Relaxed structures: HfNCl on SiH

In the stack, the two sheets are strained by up to about 3% to share a cell.

The stack (Cl18H14Hf18N18Si14), relaxed in r2SCAN+rVV10:
82
Lattice="10.4505 0 0 -5.2252 9.0504 0 0 0 26.6391" pbc="T T F"
H 0 0 7.02
H 6.717 1.292 7.018
H 2.985 2.585 7.018
H -0.746 3.879 7.018
H 5.972 5.172 7.018
H 2.238 6.465 7.018
H -1.493 7.757 7.018
Si 0 0 8.513
Si 6.718 1.293 8.511
Si 2.986 2.585 8.511
Si -0.746 3.879 8.511
Si 5.971 5.172 8.51
Si 2.239 6.465 8.51
Si -1.493 7.756 8.51
Si 4.478 0.861 9.198
Si 0.746 2.155 9.201
Si 7.465 3.447 9.195
Si 3.731 4.742 9.193
Si 0 6.033 9.2
Si -3.731 7.326 9.199
Si 2.986 8.619 9.2
H 4.474 0.86 10.689
H 0.745 2.156 10.693
H 7.466 3.442 10.685
H 3.731 4.745 10.683
H 0 6.034 10.693
H -3.728 7.327 10.69
H 2.986 8.619 10.693
Cl 2.054 1.174 13.363
Cl 5.541 1.178 13.37
Cl 9.019 1.178 13.362
Cl 0.31 4.191 13.362
Cl 3.794 4.187 13.379
Cl 7.275 4.199 13.376
Cl -1.433 7.211 13.362
Cl 2.051 7.206 13.363
Cl 5.529 7.209 13.369
Hf 0.31 2.181 15.193
Hf 3.793 2.181 15.196
Hf 7.277 2.181 15.195
Hf -1.432 5.198 15.194
Hf 2.051 5.198 15.195
Hf 5.535 5.198 15.197
Hf -3.173 8.215 15.194
Hf 0.31 8.215 15.194
Hf 3.793 8.215 15.194
N 0.31 0.17 15.675
N 3.794 0.17 15.675
N 7.278 0.169 15.675
N -1.431 3.187 15.675
N 2.051 3.186 15.676
N 5.536 3.186 15.677
N -3.173 6.205 15.676
N 0.31 6.204 15.675
N 3.793 6.204 15.676
N 0.31 2.181 17.392
N 3.794 2.181 17.392
N 7.278 2.181 17.392
N -1.431 5.198 17.392
N 2.052 5.198 17.392
N 5.536 5.198 17.392
N -3.173 8.215 17.392
N 0.311 8.215 17.392
N 3.794 8.215 17.392
Hf 0.31 0.17 17.873
Hf 3.794 0.17 17.873
Hf 7.277 0.17 17.873
Hf -1.431 3.187 17.873
Hf 2.052 3.187 17.873
Hf 5.536 3.186 17.873
Hf -3.173 6.204 17.873
Hf 0.31 6.204 17.873
Hf 3.794 6.204 17.873
Cl 2.052 1.176 19.7
Cl 5.536 1.176 19.7
Cl 9.019 1.176 19.7
Cl 0.31 4.193 19.7
Cl 3.794 4.193 19.7
Cl 7.277 4.193 19.7
Cl -1.431 7.21 19.7
Cl 2.052 7.21 19.7
Cl 5.536 7.21 19.7
